Relaxed surfaces of LaIrSi3 (I4mm)

Miller indices refer to the conventional cell with roughly a = 4.3 Å, c = 9.8 Å. A slab's termination, or an adsorbate's site, needn't be the most stable one. Unless it was free, the lattice is the bulk crystal's, which may come from another functional.

A (110) slab with Si2 beyond the crystal's formula (Ir4La4Si14), relaxed in r2SCAN:
22
Lattice="5.7912 0 0 -2.6176 5.1658 0 0 0 27.7655" pbc="T T F"
Si -1.199 2.863 8.167
Si 0.077 4.941 8.167
Si -1.977 4.772 9.316
Ir 4.451 0.823 9.36
La 1.635 2.553 9.364
Si 2.767 0.047 10.863
Si 4.382 2.676 10.863
Si 2.321 2.132 12.344
Ir 0.289 3.38 12.355
La -2.614 5.164 12.392
Si 2.805 0.056 13.883
Si 4.392 2.638 13.883
Ir 4.493 0.798 15.411
La 1.59 2.581 15.373
Si -1.884 4.715 15.422
Si 2.795 0.093 16.903
Si 4.354 2.63 16.903
Si 2.227 2.189 18.449
Ir 0.247 3.406 18.405
La -2.569 5.136 18.401
Si 3.005 0.281 19.599
Si 4.282 2.358 19.599

A (110) slab with La2Si6 beyond the crystal's formula (Ir3La5Si15), relaxed in r2SCAN:
23
Lattice="5.7912 0 0 -2.6176 5.1658 0 0 0 27.7655" pbc="T T F"
Si 2.334 2.124 7.644
Si 0.284 3.384 7.899
La -2.511 5.1 7.886
Si 2.783 0.172 9.321
Si 4.278 2.606 9.321
Ir 4.502 0.792 10.821
Si -1.857 4.698 10.824
La 1.552 2.605 10.894
Si 2.799 0.069 12.358
Si 4.377 2.638 12.358
Si 2.316 2.135 13.883
Ir 0.275 3.389 13.883
La -2.61 5.161 13.883
Si 2.799 0.069 15.407
Si 4.377 2.638 15.407
Ir 4.502 0.792 16.945
La 1.552 2.605 16.871
Si -1.857 4.698 16.942
Si 2.783 0.172 18.445
Si 4.278 2.606 18.445
Si 0.284 3.384 19.866
La -2.511 5.1 19.88
Si 2.334 2.124 20.121

A (110) slab with La2Si2 beyond the crystal's formula (Ir4La6Si14), relaxed in r2SCAN:
24
Lattice="5.7912 0 0 -2.6176 5.1658 0 0 0 30.7969" pbc="T T F"
La 5.627 0.101 8.149
Si -1.287 2.84 9.355
Si 0.058 5.031 9.355
Ir 4.479 0.806 10.794
La 1.634 2.554 10.921
Si -1.87 4.707 10.896
Si 2.812 0.046 12.348
Si 4.404 2.636 12.348
Si 2.342 2.119 13.87
Ir 0.304 3.371 13.867
La -2.593 5.151 13.893
Si 2.821 0.046 15.398
Si 4.408 2.629 15.398
Ir 4.508 0.788 16.93
La 1.611 2.568 16.904
Si -1.862 4.702 16.926
Si 2.817 0.053 18.449
Si 4.399 2.629 18.449
Si 2.334 2.124 19.901
La -2.57 5.137 19.876
Ir 0.275 3.389 20.003
Si 2.917 0.257 21.442
Si 4.262 2.448 21.442
La 1.422 2.684 22.648

A (110) slab with La2Si4 beyond the crystal's formula (Ir6La8Si22), relaxed in r2SCAN:
36
Lattice="6.0628 0 0 0 9.8688 0 0 0 27.7655" pbc="T T F"
La 0 0.249 8.249
Si 1.783 2.465 9.542
Si 4.28 2.465 9.542
Si 1.247 7.542 9.526
Si 4.815 7.542 9.526
Si 3.031 4.164 10.674
La 0 4.86 10.831
Ir 3.031 6.514 10.79
Ir 0 1.516 10.931
Si 0 9.026 11.007
La 3.031 9.814 10.988
Si 1.523 2.598 12.39
Si 4.54 2.598 12.39
Si 1.504 7.479 12.35
Si 4.559 7.479 12.35
Ir 3.031 1.521 13.883
Si 0 4.071 13.883
La 3.031 4.912 13.883
Ir 0 6.442 13.883
Si 3.031 8.966 13.883
La 0 9.851 13.883
Si 1.523 2.598 15.375
Si 4.54 2.598 15.375
Si 1.504 7.479 15.415
Si 4.559 7.479 15.415
Ir 0 1.516 16.835
Si 0 9.026 16.759
La 3.031 9.814 16.777
La 0 4.86 16.934
Ir 3.031 6.514 16.975
Si 3.031 4.164 17.092
Si 1.783 2.465 18.223
Si 4.28 2.465 18.223
Si 1.247 7.542 18.24
Si 4.815 7.542 18.24
La 0 0.249 19.517
